Relaxed surfaces of PtLiAl2 (Fm-3m)

Miller indices refer to the conventional cell with roughly a = 6.0 Å. A slab's termination, or an adsorbate's site, needn't be the most stable one. Unless it was free, the lattice is the bulk crystal's, which may come from another functional.

A (111) slab (16 Al, 8 Li and 8 Pt atoms), relaxed in r2SCAN:
32
Lattice="4.2761 0 0 0 7.4065 0 0 0 28.1858" pbc="T T F"
Li 0 2.492 7.006
Al 2.138 1.171 8.144
Al 0 5.026 8.109
Pt 2.138 3.69 8.834
Pt 0 0.04 8.954
Al 2.138 6.165 9.582
Al 0 2.496 9.715
Li 2.138 1.207 10.673
Li 0 4.989 10.666
Al 2.138 3.712 11.428
Al 0 0.011 11.505
Pt 0 2.492 12.357
Pt 2.138 6.166 12.359
Al 2.138 1.238 13.226
Al 0 4.948 13.22
Li 0 0 14.128
Li 2.138 3.703 14.058
Al 0 2.465 14.96
Al 2.138 6.161 14.966
Pt 2.138 1.212 15.829
Pt 0 4.944 15.827
Al 2.138 3.692 16.68
Al 0 7.398 16.757
Li 0 2.496 17.512
Li 2.138 6.121 17.52
Al 2.138 1.207 18.471
Al 0 4.945 18.604
Pt 2.138 3.664 19.232
Pt 0 0.013 19.352
Al 0 2.532 20.042
Al 2.138 6.084 20.077
Li 2.138 1.211 21.18

A (111) slab (8 Al, 4 Li and 4 Pt atoms), relaxed in r2SCAN with the first 6 atoms held:
16
Lattice="4.2761 0 0 -2.1381 3.7032 0 0 0 27.3129" pbc="T T F"
Pt 0 2.469 11.474
Al 2.138 1.234 12.347
Li 0 0 13.22
Al 0 2.469 14.093
Pt 2.138 1.234 14.966
Al 0 0 15.839
Al 2.138 1.234 7.304
Pt 0 0 8.103
Al 0 2.469 8.678
Li 2.138 1.234 9.815
Al 0 0 10.643
Li 0 2.469 16.599
Al 2.138 1.234 17.589
Pt 0 0 18.476
Al 0 2.469 19.111
Li 2.138 1.234 20.274

A (110) slab (14 Al, 7 Li and 7 Pt atoms), relaxed in r2SCAN:
28
Lattice="4.2761 0 0 0 6.0474 0 0 0 27.0484" pbc="T T F"
Li 0 3.024 5.987
Al 2.138 1.506 7.131
Al 2.138 4.542 7.131
Pt 0 0 7.238
Al 0 1.583 9.158
Al 0 4.464 9.158
Li 2.138 0 9.29
Pt 2.138 3.024 9.357
Pt 0 0 11.376
Al 2.138 1.495 11.401
Li 0 3.024 11.353
Al 2.138 4.552 11.401
Li 2.138 0 13.524
Al 0 1.51 13.524
Pt 2.138 3.024 13.524
Al 0 4.538 13.524
Al 2.138 1.495 15.647
Al 2.138 4.552 15.647
Pt 0 0 15.672
Li 0 3.024 15.695
Pt 2.138 3.024 17.692
Li 2.138 0 17.758
Al 0 1.583 17.891
Al 0 4.464 17.891
Pt 0 0 19.811
Al 2.138 1.506 19.918
Al 2.138 4.542 19.918
Li 0 3.024 21.061

A (331) slab (32 Al, 16 Li and 16 Pt atoms), relaxed in r2SCAN:
64
Lattice="8.5523 0 0 2.1381 9.3196 0 0 0 25.3189" pbc="T T F"
Li 4.275 3.006 7.021
Li 6.409 6.04 7.395
Li 2.143 6.115 7.451
Al 2.093 1.347 7.599
Al 6.458 1.344 7.596
Pt 4.278 0.018 7.961
Pt 2.136 9.24 8.017
Al 4.298 7.841 8.195
Al 8.53 7.815 8.196
Al 8.549 4.94 8.838
Al 4.278 4.997 8.899
Pt 2.164 3.477 9.157
Pt 6.386 3.47 9.165
Al 8.551 2.072 9.35
Al 4.275 1.993 9.515
Li 2.096 0.478 9.979
Li 6.454 0.48 9.972
Al 2.134 8.224 10.241
Al 6.416 8.261 10.194
Pt 4.283 6.884 10.709
Pt 8.542 6.872 10.714
Al 2.135 5.42 10.839
Al 6.416 5.419 10.836
Li 8.551 3.91 11.247
Li 4.277 3.924 11.281
Al 2.134 2.48 11.583
Al 6.417 2.475 11.598
Pt 8.553 1.022 11.934
Pt 4.275 1.018 11.955
Al 4.273 8.894 12.309
Al 8.556 8.902 12.308
Li 6.415 7.374 12.64
Li 2.137 7.341 12.679
Al 4.279 5.821 13.01
Al 8.549 5.813 13.011
Pt 2.139 4.377 13.364
Pt 6.414 4.373 13.385
Al 4.281 2.915 13.736
Al 8.55 2.92 13.721
Li 2.137 1.472 14.038
Li 6.416 1.486 14.072
Al 2.137 9.296 14.483
Al 6.417 9.295 14.48
Pt 4.269 7.831 14.61
Pt 8.562 7.843 14.605
Al 2.136 6.454 15.125
Al 6.418 6.491 15.078
Li 4.319 4.917 15.34
Li 8.512 4.916 15.347
Al 2.139 3.403 15.804
Al 6.415 3.324 15.968
Pt 4.25 1.919 16.162
Pt 8.58 1.926 16.154
Al 2.136 0.398 16.42
Al 6.417 0.456 16.481
Al 4.254 6.874 17.124
Al 8.575 6.9 17.123
Pt 6.416 5.475 17.302
Pt 2.136 5.378 17.358
Al 4.321 4.048 17.72
Al 8.508 4.051 17.723
Li 6.41 8.6 17.868
Li 2.144 8.675 17.924
Li 2.14 2.389 18.298

A (221) slab (22 Al, 11 Li and 11 Pt atoms), relaxed in r2SCAN:
44
Lattice="4.2761 0 0 0 12.8284 0 0 0 25.3068" pbc="T T F"
Al 2.138 1.37 7.307
Li 2.138 6.462 7.479
Li 0 9.6 7.582
Pt 0 12.799 7.819
Al 2.138 11.411 8.13
Al 0 4.871 8.246
Pt 2.138 3.557 8.723
Al 0 2.165 9.033
Al 2.138 8.632 9.138
Pt 0 7.171 9.51
Li 2.138 0.704 9.749
Al 2.138 5.742 10.096
Al 0 12.036 10.146
Li 0 4.215 10.727
Pt 2.138 10.716 10.731
Al 0 9.285 11.009
Al 2.138 2.839 11.169
Li 2.138 7.864 11.631
Pt 0 1.443 11.699
Al 0 6.428 12.055
Al 2.138 0.038 12.161
Pt 2.138 4.989 12.653
Li 0 11.403 12.653
Al 2.138 9.94 13.146
Al 0 3.55 13.252
Pt 0 8.535 13.608
Li 2.138 2.114 13.676
Al 2.138 7.139 14.138
Al 0 0.693 14.297
Li 0 5.763 14.58
Pt 2.138 12.09 14.576
Al 2.138 4.236 15.211
Al 0 10.77 15.161
Li 2.138 9.274 15.558
Pt 0 2.806 15.797
Al 2.138 1.346 16.169
Al 0 7.813 16.273
Pt 2.138 6.421 16.583
Al 0 5.107 17.061
Al 2.138 11.395 17.176
Pt 0 10.007 17.488
Li 0 0.378 17.725
Li 2.138 3.516 17.828
Al 2.138 8.608 17.999
